Relaxed structures from a DFT study of interstitial N at the Σ3 (111)[1-10] symmetric tilt grain boundary in bcc Mo; one N atom per 0.17 nm² of boundary, pulled along its normal at 0 K with the lateral lattice held, 30-site bicrystal 4.5 Å across at its narrowest with boundaries 14 Å apart

They can include metastable forms, forms that only their symmetry keeps from distorting, and reference structures, such as a clean host or a free molecule. Many lattices were held, and may come from another functional. Learned potentials proposed many of the starting structures, and made any amorphous part.

A periodic cell (30 Mo and 2 N atoms), relaxed in r2SCAN with the lattice held, which leaves a compressive stress of 4.1 GPa along z:
32
Lattice="4.4621 0 0 2.2311 3.8643 0 0 0 27.8502" pbc="T T T"
Mo 3.243 1.875 0.013
N 6.399 3.696 0.014
Mo 1.133 0.656 1.296
Mo 5.565 3.216 1.893
Mo 3.355 1.94 2.917
Mo 1.111 0.644 3.833
Mo 5.571 3.219 4.717
Mo 3.344 1.933 5.617
Mo 1.117 0.648 6.529
Mo 5.573 3.221 7.423
Mo 3.346 1.935 8.336
Mo 1.119 0.649 9.235
Mo 5.579 3.224 10.119
Mo 3.334 1.928 11.035
Mo 1.124 0.653 12.059
Mo 5.557 3.212 12.656
N 0.29 0.172 13.939
Mo 3.446 1.993 13.938
Mo 5.557 3.211 15.221
Mo 1.124 0.652 15.818
Mo 3.334 1.928 16.842
Mo 5.579 3.224 17.758
Mo 1.118 0.649 18.642
Mo 3.346 1.934 19.542
Mo 5.572 3.22 20.454
Mo 1.116 0.647 21.348
Mo 3.343 1.933 22.261
Mo 5.571 3.219 23.16
Mo 1.111 0.644 24.044
Mo 3.355 1.94 24.96
Mo 5.565 3.215 25.984
Mo 1.133 0.656 26.582

A periodic cell (30 Mo and 2 N atoms), relaxed in r2SCAN with the lattice held, which leaves a tensile stress of 7.8 GPa along z:
32
Lattice="4.4621 0 0 2.2311 3.8643 0 0 0 28.6857" pbc="T T T"
Mo 3.223 1.861 0.014
N 6.401 3.69 0.013
Mo 1.128 0.651 1.325
Mo 5.57 3.215 1.947
Mo 3.354 1.936 3.014
Mo 1.111 0.641 3.931
Mo 5.573 3.217 4.865
Mo 3.343 1.93 5.781
Mo 1.118 0.645 6.726
Mo 5.573 3.217 7.644
Mo 3.347 1.932 8.588
Mo 1.117 0.645 9.504
Mo 5.579 3.221 10.438
Mo 3.336 1.926 11.355
Mo 1.12 0.646 12.422
Mo 5.562 3.211 13.044
N 0.291 0.168 14.356
Mo 3.467 2.001 14.356
Mo 5.562 3.211 15.668
Mo 1.12 0.646 16.29
Mo 3.336 1.926 17.357
Mo 5.579 3.22 18.274
Mo 1.118 0.645 19.208
Mo 3.347 1.932 20.124
Mo 5.572 3.217 21.069
Mo 1.117 0.644 21.986
Mo 3.343 1.93 22.931
Mo 5.573 3.217 23.847
Mo 1.111 0.641 24.781
Mo 3.354 1.936 25.698
Mo 5.57 3.215 26.766
Mo 1.128 0.651 27.387

A periodic cell (30 Mo and 2 N atoms), relaxed in r2SCAN with the lattice held, which leaves a tensile stress of 17.0 GPa along z:
32
Lattice="4.4621 0 0 2.2311 3.8643 0 0 0 29.5212" pbc="T T T"
Mo 3.199 1.851 0.011
N 6.402 3.708 0.011
Mo 1.124 0.655 1.352
Mo 5.575 3.224 2.002
Mo 3.353 1.942 3.108
Mo 1.112 0.648 4.031
Mo 5.574 3.224 5.012
Mo 3.343 1.937 5.943
Mo 1.118 0.652 6.924
Mo 5.574 3.224 7.859
Mo 3.349 1.939 8.84
Mo 1.118 0.652 9.771
Mo 5.581 3.228 10.752
Mo 3.339 1.935 11.675
Mo 1.118 0.652 12.782
Mo 5.568 3.221 13.431
N 0.281 0.184 14.772
Mo 3.496 2.02 14.772
Mo 5.568 3.221 16.112
Mo 1.118 0.652 16.763
Mo 3.339 1.934 17.869
Mo 5.581 3.228 18.792
Mo 1.119 0.652 19.772
Mo 3.35 1.939 20.704
Mo 5.574 3.224 21.685
Mo 1.119 0.651 22.62
Mo 3.344 1.936 23.601
Mo 5.575 3.224 24.532
Mo 1.112 0.648 25.512
Mo 3.354 1.942 26.436
Mo 5.575 3.224 27.542
Mo 1.124 0.655 28.192

A periodic cell (30 Mo and 2 N atoms), relaxed in r2SCAN with the lattice held, which leaves a tensile stress of 24.0 GPa along z:
32
Lattice="4.4621 0 0 2.2311 3.8643 0 0 0 30.3567" pbc="T T T"
Mo 3.165 1.832 0.01
N 6.417 3.716 0.011
Mo 1.123 0.655 1.381
Mo 5.58 3.227 2.065
Mo 3.355 1.943 3.202
Mo 1.114 0.649 4.139
Mo 5.577 3.226 5.157
Mo 3.346 1.938 6.106
Mo 1.12 0.653 7.124
Mo 5.577 3.226 8.074
Mo 3.351 1.941 9.092
Mo 1.12 0.654 10.041
Mo 5.583 3.23 11.059
Mo 3.341 1.937 11.995
Mo 1.117 0.652 13.131
Mo 5.573 3.225 13.815
N 0.271 0.178 15.187
Mo 3.534 2.043 15.188
Mo 5.574 3.226 16.559
Mo 1.118 0.653 17.245
Mo 3.341 1.937 18.38
Mo 5.583 3.23 19.317
Mo 1.12 0.654 20.334
Mo 3.351 1.941 21.284
Mo 5.577 3.227 22.301
Mo 1.119 0.653 23.252
Mo 3.346 1.938 24.27
Mo 5.576 3.226 25.22
Mo 1.114 0.649 26.237
Mo 3.355 1.943 27.174
Mo 5.579 3.227 28.308
Mo 1.122 0.654 28.994

A periodic cell (30 Mo and 2 N atoms), relaxed in r2SCAN with the lattice held, which leaves a tensile stress of 29.1 GPa along z:
32
Lattice="4.4621 0 0 2.2311 3.8643 0 0 0 31.1922" pbc="T T T"
Mo 3.113 1.808 0.013
N 6.455 3.713 -0.003
Mo 1.117 0.648 1.413
Mo 5.573 3.221 2.155
Mo 3.357 1.941 3.299
Mo 1.111 0.645 4.256
Mo 5.578 3.224 5.297
Mo 3.345 1.935 6.271
Mo 1.119 0.65 7.319
Mo 5.577 3.223 8.288
Mo 3.351 1.937 9.337
Mo 1.118 0.649 10.31
Mo 5.584 3.227 11.354
Mo 3.341 1.931 12.308
Mo 1.121 0.649 13.462
Mo 5.579 3.223 14.191
N 0.253 0.152 15.598
Mo 3.587 2.071 15.605
Mo 5.583 3.226 17.012
Mo 1.127 0.653 17.747
Mo 3.345 1.934 18.897
Mo 5.59 3.23 19.852
Mo 1.124 0.652 20.895
Mo 3.357 1.941 21.867
Mo 5.583 3.227 22.917
Mo 1.126 0.653 23.885
Mo 3.352 1.939 24.935
Mo 5.585 3.227 25.907
Mo 1.119 0.65 26.952
Mo 3.363 1.944 27.905
Mo 5.585 3.228 29.063
Mo 1.126 0.653 29.786

A periodic cell (30 Mo and 2 N atoms), relaxed in r2SCAN with the lattice held, which leaves a tensile stress of 29.2 GPa along z:
32
Lattice="4.4621 0 0 2.2311 3.8643 0 0 0 32.0277" pbc="T T T"
Mo 3.07 1.633 0.246
Mo 1.027 0.486 1.404
Mo 5.355 2.986 2.509
Mo 3.207 1.735 3.471
Mo 0.919 0.418 4.499
Mo 5.415 3.013 5.491
Mo 3.16 1.714 6.502
Mo 0.94 0.432 7.515
Mo 5.393 3.001 8.509
Mo 3.169 1.718 9.536
Mo 0.947 0.433 10.52
Mo 5.399 3.006 11.578
Mo 3.163 1.705 12.5
Mo 0.927 0.437 13.715
Mo 5.411 3.012 14.439
N 2.33 3.853 15.71
Mo 3.633 2.241 16.261
Mo 5.676 3.389 17.417
Mo 1.346 0.889 18.522
Mo 3.495 2.141 19.483
Mo 5.783 3.457 20.511
Mo 1.286 0.863 21.503
Mo 3.541 2.161 22.515
Mo 5.76 3.443 23.527
Mo 1.309 0.873 24.521
Mo 3.531 2.157 25.549
Mo 5.754 3.442 26.532
Mo 1.301 0.869 27.591
Mo 3.539 2.17 28.512
Mo 5.774 3.439 29.73
Mo 1.29 0.864 30.453
N 4.371 0.022 31.724

A periodic cell (30 Mo and 2 N atoms), relaxed in r2SCAN with the lattice held, which leaves a tensile stress of 32.6 GPa along z:
32
Lattice="4.4621 0 0 2.2311 3.8643 0 0 0 32.8632" pbc="T T T"
Mo 3.067 1.584 0.285
Mo 1.03 0.445 1.423
Mo 5.338 2.932 2.602
Mo 3.199 1.688 3.572
Mo 0.902 0.365 4.63
Mo 5.407 2.965 5.643
Mo 3.143 1.662 6.681
Mo 0.928 0.384 7.716
Mo 5.376 2.95 8.736
Mo 3.157 1.669 9.789
Mo 0.93 0.383 10.791
Mo 5.385 2.955 11.877
Mo 3.143 1.651 12.815
Mo 0.92 0.394 14.035
Mo 5.411 2.98 14.823
N 2.307 3.826 16.11
Mo 3.637 2.286 16.716
Mo 5.674 3.424 17.855
Mo 1.366 0.937 19.035
Mo 3.504 2.18 20.005
Mo 5.801 3.504 21.063
Mo 1.296 0.903 22.076
Mo 3.559 2.206 23.114
Mo 5.774 3.485 24.149
Mo 1.326 0.917 25.169
Mo 3.546 2.199 26.223
Mo 5.772 3.486 27.223
Mo 1.317 0.913 28.311
Mo 3.558 2.218 29.247
Mo 5.784 3.476 30.472
Mo 1.294 0.891 31.255
N 4.396 0.042 32.541

A periodic cell (30 Mo and 2 N atoms), relaxed in r2SCAN with the lattice held, which leaves a tensile stress of 33.3 GPa along z:
32
Lattice="4.4621 0 0 2.2311 3.8643 0 0 0 33.0721" pbc="T T T"
Mo 3.07 1.58 0.291
Mo 1.036 0.444 1.427
Mo 5.338 2.927 2.623
Mo 3.201 1.686 3.597
Mo 0.902 0.36 4.661
Mo 5.409 2.962 5.68
Mo 3.144 1.658 6.724
Mo 0.93 0.38 7.765
Mo 5.378 2.947 8.79
Mo 3.158 1.665 9.849
Mo 0.93 0.379 10.856
Mo 5.386 2.951 11.947
Mo 3.144 1.644 12.894
Mo 0.924 0.393 14.105
Mo 5.419 2.984 14.916
N 2.306 3.822 16.215
Mo 3.644 2.302 16.833
Mo 5.677 3.437 17.966
Mo 1.375 0.955 19.164
Mo 3.511 2.196 20.137
Mo 5.811 3.521 21.202
Mo 1.304 0.919 22.22
Mo 3.569 2.224 23.264
Mo 5.783 3.501 24.305
Mo 1.334 0.935 25.331
Mo 3.555 2.216 26.39
Mo 5.782 3.502 27.395
Mo 1.326 0.929 28.487
Mo 3.568 2.235 29.431
Mo 5.789 3.488 30.649
Mo 1.296 0.9 31.454
N 4.407 0.056 32.748

A periodic cell (30 Mo and 2 N atoms), relaxed in PBEsol with the lattice held, which leaves a compressive stress of 4.4 GPa along z:
32
Lattice="4.4291 0 0 2.2146 3.8357 0 0 0 27.6444" pbc="T T T"
Mo 3.223 1.86 0.004
N 6.35 3.664 0.004
Mo 1.123 0.647 1.281
Mo 5.521 3.187 1.869
Mo 3.329 1.92 2.886
Mo 1.102 0.635 3.801
Mo 5.527 3.19 4.671
Mo 3.32 1.915 5.57
Mo 1.107 0.637 6.47
Mo 5.533 3.193 7.361
Mo 3.321 1.915 8.262
Mo 1.113 0.64 9.161
Mo 5.538 3.195 10.031
Mo 3.311 1.909 10.945
Mo 1.118 0.643 11.962
Mo 5.516 3.183 12.551
N 0.29 0.166 13.827
Mo 3.416 1.97 13.827
Mo 5.516 3.183 15.103
Mo 1.117 0.643 15.691
Mo 3.31 1.91 16.708
Mo 5.537 3.195 17.623
Mo 1.112 0.64 18.493
Mo 3.32 1.915 19.392
Mo 5.532 3.192 20.293
Mo 1.106 0.637 21.184
Mo 3.319 1.915 22.084
Mo 5.527 3.19 22.983
Mo 1.101 0.635 23.853
Mo 3.329 1.921 24.768
Mo 5.521 3.186 25.785
Mo 1.123 0.647 26.373

A periodic cell (30 Mo and 2 N atoms), relaxed in PBEsol with the lattice held, which leaves a tensile stress of 7.9 GPa along z:
32
Lattice="4.4291 0 0 2.2146 3.8357 0 0 0 28.4737" pbc="T T T"
Mo 3.201 1.851 0.006
N 6.344 3.665 0.005
Mo 1.114 0.646 1.309
Mo 5.522 3.191 1.922
Mo 3.323 1.921 2.982
Mo 1.098 0.636 3.899
Mo 5.523 3.191 4.818
Mo 3.313 1.916 5.733
Mo 1.101 0.639 6.666
Mo 5.526 3.194 7.581
Mo 3.314 1.917 8.514
Mo 1.104 0.642 9.429
Mo 5.529 3.197 10.348
Mo 3.304 1.912 11.265
Mo 1.104 0.643 12.325
Mo 5.512 3.188 12.938
N 0.282 0.168 14.242
Mo 3.424 1.983 14.242
Mo 5.512 3.188 15.546
Mo 1.103 0.643 16.159
Mo 3.303 1.912 17.219
Mo 5.528 3.197 18.136
Mo 1.103 0.642 19.056
Mo 3.313 1.917 19.97
Mo 5.525 3.194 20.902
Mo 1.1 0.639 21.818
Mo 3.312 1.916 22.75
Mo 5.522 3.192 23.665
Mo 1.097 0.637 24.585
Mo 3.322 1.921 25.502
Mo 5.522 3.191 26.562
Mo 1.113 0.646 27.174

A periodic cell (30 Mo and 2 N atoms), relaxed in PBEsol with the lattice held, which leaves a tensile stress of 17.5 GPa along z:
32
Lattice="4.4291 0 0 2.2146 3.8357 0 0 0 29.303" pbc="T T T"
Mo 3.175 1.838 0.008
N 6.341 3.668 0.008
Mo 1.104 0.642 1.34
Mo 5.521 3.192 1.979
Mo 3.316 1.919 3.078
Mo 1.094 0.635 4.001
Mo 5.519 3.19 4.968
Mo 3.31 1.914 5.897
Mo 1.098 0.637 6.869
Mo 5.524 3.192 7.799
Mo 3.313 1.915 8.77
Mo 1.103 0.639 9.7
Mo 5.529 3.194 10.666
Mo 3.305 1.91 11.59
Mo 1.1 0.638 12.689
Mo 5.518 3.188 13.327
N 0.28 0.162 14.66
Mo 3.446 1.992 14.661
Mo 5.517 3.188 15.991
Mo 1.1 0.638 16.63
Mo 3.305 1.912 17.73
Mo 5.528 3.195 18.653
Mo 1.102 0.64 19.62
Mo 3.312 1.917 20.549
Mo 5.523 3.194 21.52
Mo 1.098 0.639 22.451
Mo 3.309 1.916 23.422
Mo 5.52 3.192 24.351
Mo 1.093 0.637 25.318
Mo 3.317 1.921 26.241
Mo 5.521 3.193 27.34
Mo 1.104 0.643 27.979

A periodic cell (30 Mo and 2 N atoms), relaxed in PBEsol with the lattice held, which leaves a tensile stress of 24.8 GPa along z:
32
Lattice="4.4291 0 0 2.2146 3.8357 0 0 0 30.1324" pbc="T T T"
Mo 3.149 1.818 0.002
N 6.352 3.665 0.002
Mo 1.1 0.635 1.362
Mo 5.524 3.189 2.031
Mo 3.315 1.914 3.163
Mo 1.093 0.632 4.1
Mo 5.519 3.187 5.106
Mo 3.309 1.912 6.052
Mo 1.096 0.635 7.064
Mo 5.523 3.191 8.006
Mo 3.311 1.914 9.018
Mo 1.1 0.638 9.964
Mo 5.526 3.193 10.971
Mo 3.305 1.911 11.906
Mo 1.096 0.635 13.039
Mo 5.519 3.189 13.708
N 0.268 0.16 15.068
Mo 3.471 2.005 15.068
Mo 5.52 3.188 16.429
Mo 1.096 0.634 17.098
Mo 3.305 1.909 18.23
Mo 5.527 3.192 19.165
Mo 1.1 0.636 20.172
Mo 3.31 1.912 21.118
Mo 5.523 3.189 22.13
Mo 1.096 0.633 23.072
Mo 3.308 1.91 24.084
Mo 5.518 3.186 25.03
Mo 1.093 0.631 26.037
Mo 3.315 1.913 26.973
Mo 5.524 3.188 28.105
Mo 1.1 0.635 28.774

A periodic cell (30 Mo and 2 N atoms), relaxed in PBEsol with the lattice held, which leaves a tensile stress of 30.4 GPa along z:
32
Lattice="4.4291 0 0 2.2146 3.8357 0 0 0 30.9617" pbc="T T T"
N 6.37 3.673 0.002
Mo 1.1 0.635 1.391
Mo 5.529 3.192 2.091
Mo 3.318 1.916 3.257
Mo 1.097 0.633 4.203
Mo 5.524 3.19 5.249
Mo 3.314 1.913 6.21
Mo 1.101 0.636 7.262
Mo 5.529 3.192 8.216
Mo 3.316 1.915 9.268
Mo 1.105 0.639 10.23
Mo 5.534 3.196 11.272
Mo 3.311 1.913 12.22
Mo 1.102 0.638 13.379
Mo 5.53 3.194 14.088
N 0.258 0.153 15.483
Mo 3.51 2.026 15.477
Mo 5.526 3.192 16.873
Mo 1.097 0.635 17.575
Mo 3.309 1.911 18.738
Mo 5.53 3.194 19.685
Mo 1.103 0.637 20.729
Mo 3.312 1.913 21.691
Mo 5.526 3.191 22.743
Mo 1.097 0.634 23.697
Mo 3.311 1.911 24.749
Mo 5.521 3.188 25.711
Mo 1.093 0.631 26.754
Mo 3.315 1.914 27.702
Mo 5.524 3.19 28.861
Mo 1.097 0.633 29.568
Mo 3.118 1.802 30.958

A periodic cell (30 Mo and 2 N atoms), relaxed in PBEsol with the lattice held, which leaves a tensile stress of 31.1 GPa along z:
32
Lattice="4.4291 0 0 2.2146 3.8357 0 0 0 31.791" pbc="T T T"
N 6.542 3.779 0.28
Mo 1.292 0.754 1.536
Mo 5.728 3.314 2.208
Mo 3.502 2.032 3.462
Mo 1.284 0.752 4.376
Mo 5.704 3.304 5.438
Mo 3.502 2.033 6.416
Mo 1.291 0.757 7.452
Mo 5.715 3.311 8.435
Mo 3.506 2.036 9.452
Mo 1.277 0.75 10.45
Mo 5.728 3.321 11.446
Mo 3.475 2.021 12.461
Mo 1.32 0.775 13.431
Mo 5.655 3.278 14.496
Mo 3.593 2.096 15.701
N 0.092 0.035 16.177
Mo 5.342 3.059 17.433
Mo 0.905 0.501 18.106
Mo 3.13 1.782 19.358
Mo 5.347 3.065 20.273
Mo 0.928 0.513 21.334
Mo 3.13 1.785 22.312
Mo 5.34 3.062 23.348
Mo 0.916 0.508 24.331
Mo 3.125 1.784 25.349
Mo 5.353 3.07 26.347
Mo 0.902 0.501 27.342
Mo 3.155 1.801 28.358
Mo 5.31 3.048 29.328
Mo 0.975 0.545 30.391
Mo 3.034 1.731 31.595

A periodic cell (30 Mo and 2 N atoms), relaxed in PBEsol with the lattice held, which leaves a tensile stress of 34.6 GPa along z:
32
Lattice="4.4291 0 0 2.2146 3.8357 0 0 0 32.6204" pbc="T T T"
N 6.569 3.792 0.311
Mo 1.318 0.762 1.578
Mo 5.757 3.325 2.278
Mo 3.535 2.041 3.574
Mo 1.318 0.761 4.491
Mo 5.738 3.311 5.59
Mo 3.535 2.039 6.579
Mo 1.325 0.763 7.645
Mo 5.746 3.315 8.65
Mo 3.542 2.042 9.691
Mo 1.306 0.75 10.715
Mo 5.766 3.324 11.732
Mo 3.503 2.018 12.778
Mo 1.358 0.778 13.753
Mo 5.67 3.267 14.902
Mo 3.63 2.087 16.078
N 0.051 0.027 16.622
Mo 5.301 3.059 17.889
Mo 0.863 0.495 18.589
Mo 3.086 1.778 19.886
Mo 5.303 3.057 20.803
Mo 0.885 0.505 21.902
Mo 3.088 1.777 22.89
Mo 5.299 3.052 23.956
Mo 0.877 0.499 24.96
Mo 3.083 1.772 26.002
Mo 5.319 3.062 27.025
Mo 0.86 0.487 28.043
Mo 3.123 1.793 29.088
Mo 5.269 3.031 30.064
Mo 0.958 0.541 31.212
Mo 3 1.716 32.389

A periodic cell (30 Mo and 2 N atoms), relaxed in PBEsol with the lattice held, which leaves a tensile stress of 37.2 GPa along z:
32
Lattice="4.4291 0 0 2.2146 3.8357 0 0 0 33.4497" pbc="T T T"
N 2.174 3.766 0.348
Mo 1.41 0.647 1.603
Mo 5.877 3.221 2.436
Mo 3.682 1.922 3.676
Mo 1.456 0.647 4.628
Mo 5.876 3.2 5.746
Mo 3.67 1.928 6.752
Mo 1.462 0.652 7.836
Mo 5.881 3.206 8.865
Mo 3.679 1.934 9.922
Mo 1.439 0.638 10.969
Mo 5.905 3.216 12.007
Mo 3.635 1.904 13.082
Mo 1.495 0.677 14.064
Mo 5.788 3.158 15.296
Mo 3.764 1.945 16.418
N 4.442 0.043 17.071
Mo 5.211 3.163 18.33
Mo 0.741 0.589 19.171
Mo 2.933 1.886 20.403
Mo 5.162 3.162 21.358
Mo 0.741 0.608 22.474
Mo 2.948 1.882 23.482
Mo 5.156 3.157 24.564
Mo 0.737 0.604 25.595
Mo 2.939 1.875 26.65
Mo 5.179 3.172 27.698
Mo 0.715 0.594 28.734
Mo 2.983 1.905 29.81
Mo 5.125 3.132 30.791
Mo 0.831 0.651 32.023
Mo 2.856 1.864 33.146

A periodic cell (30 Mo and 2 N atoms), relaxed in RPBE with the lattice held, which leaves a compressive stress of 3.9 GPa along z:
32
Lattice="4.4933 0 0 2.2466 3.8913 0 0 0 28.0449" pbc="T T T"
Mo 3.261 1.88 0.009
N 6.443 3.717 0.01
Mo 1.135 0.653 1.305
Mo 5.599 3.23 1.901
Mo 3.374 1.946 2.935
Mo 1.116 0.642 3.859
Mo 5.605 3.234 4.746
Mo 3.365 1.94 5.653
Mo 1.121 0.644 6.571
Mo 5.611 3.237 7.472
Mo 3.367 1.941 8.389
Mo 1.127 0.648 9.297
Mo 5.616 3.24 10.183
Mo 3.358 1.935 11.108
Mo 1.133 0.651 12.142
Mo 5.597 3.228 12.738
N 0.288 0.164 14.033
Mo 3.471 2.001 14.033
Mo 5.596 3.228 15.327
Mo 1.133 0.651 15.924
Mo 3.357 1.935 16.957
Mo 5.617 3.239 17.882
Mo 1.126 0.647 18.768
Mo 3.368 1.941 19.676
Mo 5.611 3.236 20.593
Mo 1.122 0.644 21.494
Mo 3.365 1.94 22.412
Mo 5.606 3.233 23.319
Mo 1.116 0.641 24.206
Mo 3.375 1.945 25.13
Mo 5.6 3.23 26.164
Mo 1.136 0.653 26.761

A periodic cell (30 Mo and 2 N atoms), relaxed in RPBE with the lattice held, which leaves a tensile stress of 7.0 GPa along z:
32
Lattice="4.4933 0 0 2.2466 3.8913 0 0 0 28.8862" pbc="T T T"
Mo 3.242 1.865 0.01
N 6.443 3.719 0.01
Mo 1.131 0.648 1.334
Mo 5.605 3.231 1.956
Mo 3.373 1.943 3.034
Mo 1.116 0.639 3.959
Mo 5.606 3.232 4.896
Mo 3.364 1.937 5.819
Mo 1.121 0.642 6.77
Mo 5.609 3.234 7.694
Mo 3.366 1.939 8.644
Mo 1.123 0.644 9.567
Mo 5.614 3.237 10.505
Mo 3.356 1.933 11.43
Mo 1.125 0.645 12.508
Mo 5.598 3.228 13.129
N 0.283 0.165 14.453
Mo 3.489 2.008 14.454
Mo 5.598 3.228 15.777
Mo 1.125 0.646 16.399
Mo 3.355 1.934 17.477
Mo 5.614 3.237 18.402
Mo 1.123 0.644 19.339
Mo 3.366 1.939 20.262
Mo 5.609 3.234 21.212
Mo 1.121 0.642 22.137
Mo 3.363 1.937 23.087
Mo 5.606 3.232 24.01
Mo 1.115 0.639 24.948
Mo 3.373 1.943 25.873
Mo 5.604 3.231 26.951
Mo 1.131 0.648 27.572

A periodic cell (30 Mo and 2 N atoms), relaxed in RPBE with the lattice held, which leaves a tensile stress of 15.4 GPa along z:
32
Lattice="4.4933 0 0 2.2466 3.8913 0 0 0 29.7276" pbc="T T T"
Mo 3.223 1.844 0.006
N 6.446 3.726 0.006
Mo 1.13 0.642 1.36
Mo 5.611 3.229 2.009
Mo 3.375 1.938 3.126
Mo 1.119 0.634 4.057
Mo 5.61 3.228 5.042
Mo 3.366 1.932 5.98
Mo 1.124 0.637 6.968
Mo 5.613 3.229 7.908
Mo 3.37 1.934 8.897
Mo 1.127 0.639 9.834
Mo 5.618 3.232 10.819
Mo 3.361 1.93 11.75
Mo 1.126 0.638 12.867
Mo 5.607 3.226 13.517
N 0.281 0.161 14.87
Mo 3.519 2.016 14.87
Mo 5.608 3.226 16.223
Mo 1.127 0.639 16.873
Mo 3.363 1.93 17.99
Mo 5.62 3.233 18.921
Mo 1.128 0.64 19.906
Mo 3.372 1.935 20.844
Mo 5.614 3.23 21.832
Mo 1.126 0.639 22.772
Mo 3.368 1.933 23.76
Mo 5.611 3.229 24.698
Mo 1.12 0.635 25.683
Mo 3.376 1.939 26.614
Mo 5.612 3.229 27.731
Mo 1.13 0.642 28.381

A periodic cell (30 Mo and 2 N atoms), relaxed in RPBE with the lattice held, which leaves a tensile stress of 21.8 GPa along z:
32
Lattice="4.4933 0 0 2.2466 3.8913 0 0 0 30.5689" pbc="T T T"
Mo 3.19 1.825 0.006
N 6.451 3.741 0.009
Mo 1.124 0.642 1.392
Mo 5.612 3.232 2.074
Mo 3.372 1.94 3.223
Mo 1.118 0.637 4.166
Mo 5.609 3.23 5.191
Mo 3.366 1.934 6.145
Mo 1.123 0.639 7.173
Mo 5.614 3.231 8.125
Mo 3.37 1.936 9.154
Mo 1.127 0.64 10.108
Mo 5.619 3.234 11.132
Mo 3.364 1.931 12.076
Mo 1.125 0.639 13.224
Mo 5.612 3.229 13.907
N 0.277 0.141 15.291
Mo 3.549 2.041 15.291
Mo 5.612 3.228 16.676
Mo 1.125 0.638 17.36
Mo 3.363 1.93 18.507
Mo 5.619 3.233 19.451
Mo 1.126 0.639 20.475
Mo 3.37 1.935 21.43
Mo 5.613 3.23 22.458
Mo 1.122 0.638 23.411
Mo 3.365 1.933 24.438
Mo 5.608 3.229 25.393
Mo 1.117 0.635 26.417
Mo 3.372 1.939 27.361
Mo 5.61 3.231 28.507
Mo 1.123 0.641 29.193

A periodic cell (30 Mo and 2 N atoms), relaxed in RPBE with the lattice held, which leaves a tensile stress of 23.2 GPa along z:
32
Lattice="4.4933 0 0 2.2466 3.8913 0 0 0 31.4103" pbc="T T T"
N 6.625 3.821 0.262
Mo 1.294 0.743 1.534
Mo 5.791 3.34 2.182
Mo 3.534 2.037 3.419
Mo 1.282 0.737 4.338
Mo 5.767 3.326 5.38
Mo 3.531 2.036 6.354
Mo 1.289 0.741 7.374
Mo 5.776 3.331 8.353
Mo 3.535 2.038 9.358
Mo 1.274 0.732 10.349
Mo 5.79 3.34 11.332
Mo 3.502 2.019 12.333
Mo 1.319 0.758 13.307
Mo 5.717 3.298 14.318
Mo 3.647 2.102 15.539
N 0.105 0.059 15.967
Mo 5.436 3.136 17.238
Mo 0.939 0.54 17.887
Mo 3.195 1.842 19.122
Mo 5.447 3.142 20.042
Mo 0.962 0.552 21.083
Mo 3.198 1.843 22.058
Mo 5.44 3.138 23.077
Mo 0.953 0.547 24.056
Mo 3.193 1.841 25.061
Mo 5.454 3.146 26.053
Mo 0.938 0.539 27.035
Mo 3.226 1.86 28.037
Mo 5.409 3.12 29.01
Mo 1.011 0.581 30.024
Mo 3.08 1.777 31.241

A periodic cell (30 Mo and 2 N atoms), relaxed in RPBE with the lattice held, which leaves a tensile stress of 26.8 GPa along z:
32
Lattice="4.4933 0 0 2.2466 3.8913 0 0 0 32.2516" pbc="T T T"
N 2.201 3.792 0.315
Mo 1.391 0.683 1.583
Mo 5.89 3.294 2.298
Mo 3.647 1.977 3.55
Mo 1.391 0.683 4.468
Mo 5.875 3.27 5.543
Mo 3.638 1.981 6.526
Mo 1.397 0.687 7.569
Mo 5.881 3.278 8.564
Mo 3.645 1.988 9.589
Mo 1.378 0.676 10.601
Mo 5.903 3.291 11.604
Mo 3.605 1.959 12.636
Mo 1.429 0.716 13.604
Mo 5.796 3.236 14.72
Mo 3.754 2.018 15.89
N 4.522 0.087 16.442
Mo 5.333 3.196 17.71
Mo 0.833 0.585 18.429
Mo 3.075 1.901 19.675
Mo 5.332 3.195 20.596
Mo 0.848 0.608 21.668
Mo 3.086 1.898 22.653
Mo 5.326 3.191 23.695
Mo 0.843 0.601 24.691
Mo 3.079 1.891 25.715
Mo 5.346 3.203 26.727
Mo 0.82 0.588 27.729
Mo 3.119 1.919 28.762
Mo 5.295 3.162 29.729
Mo 0.928 0.642 30.845
Mo 2.97 1.86 32.014

A periodic cell (30 Mo and 2 N atoms), relaxed in RPBE with the lattice held, which leaves a tensile stress of 29.9 GPa along z:
32
Lattice="4.4933 0 0 2.2466 3.8913 0 0 0 33.093" pbc="T T T"
N 2.24 3.809 0.344
Mo 1.436 0.672 1.619
Mo 5.95 3.284 2.401
Mo 3.719 1.965 3.659
Mo 1.461 0.671 4.59
Mo 5.944 3.259 5.696
Mo 3.706 1.968 6.694
Mo 1.467 0.675 7.764
Mo 5.947 3.264 8.781
Mo 3.716 1.976 9.828
Mo 1.442 0.658 10.865
Mo 5.976 3.278 11.889
Mo 3.668 1.941 12.953
Mo 1.502 0.705 13.926
Mo 5.847 3.212 15.124
Mo 3.818 1.993 16.262
N 4.502 0.078 16.89
Mo 5.305 3.216 18.165
Mo 0.791 0.604 18.946
Mo 3.022 1.922 20.207
Mo 5.28 3.217 21.136
Mo 0.797 0.628 22.243
Mo 3.035 1.919 23.24
Mo 5.274 3.212 24.31
Mo 0.793 0.623 25.327
Mo 3.025 1.911 26.375
Mo 5.299 3.228 27.412
Mo 0.764 0.609 28.437
Mo 3.073 1.946 29.5
Mo 5.238 3.183 30.473
Mo 0.894 0.675 31.671
Mo 2.923 1.895 32.81

A periodic cell (30 Mo and 2 N atoms), relaxed in RPBE with the lattice held, which leaves a tensile stress of 30.5 GPa along z:
32
Lattice="4.4933 0 0 2.2466 3.8913 0 0 0 33.3033" pbc="T T T"
N 2.246 3.812 0.34
Mo 1.431 0.67 1.625
Mo 5.952 3.282 2.434
Mo 3.73 1.968 3.68
Mo 1.468 0.674 4.62
Mo 5.953 3.263 5.729
Mo 3.713 1.971 6.732
Mo 1.476 0.679 7.806
Mo 5.955 3.267 8.83
Mo 3.726 1.98 9.881
Mo 1.45 0.662 10.925
Mo 5.987 3.282 11.954
Mo 3.675 1.944 13.024
Mo 1.514 0.708 14
Mo 5.849 3.211 15.22
Mo 3.83 1.996 16.356
N 4.487 0.082 16.99
Mo 5.307 3.224 18.279
Mo 0.784 0.612 19.092
Mo 3.006 1.923 20.334
Mo 5.267 3.219 21.275
Mo 0.782 0.629 22.384
Mo 3.022 1.922 23.387
Mo 5.259 3.213 24.46
Mo 0.78 0.625 25.485
Mo 3.009 1.912 26.535
Mo 5.286 3.23 27.579
Mo 0.749 0.61 28.608
Mo 3.061 1.948 29.678
Mo 5.223 3.184 30.654
Mo 0.887 0.682 31.872
Mo 2.907 1.898 33.008
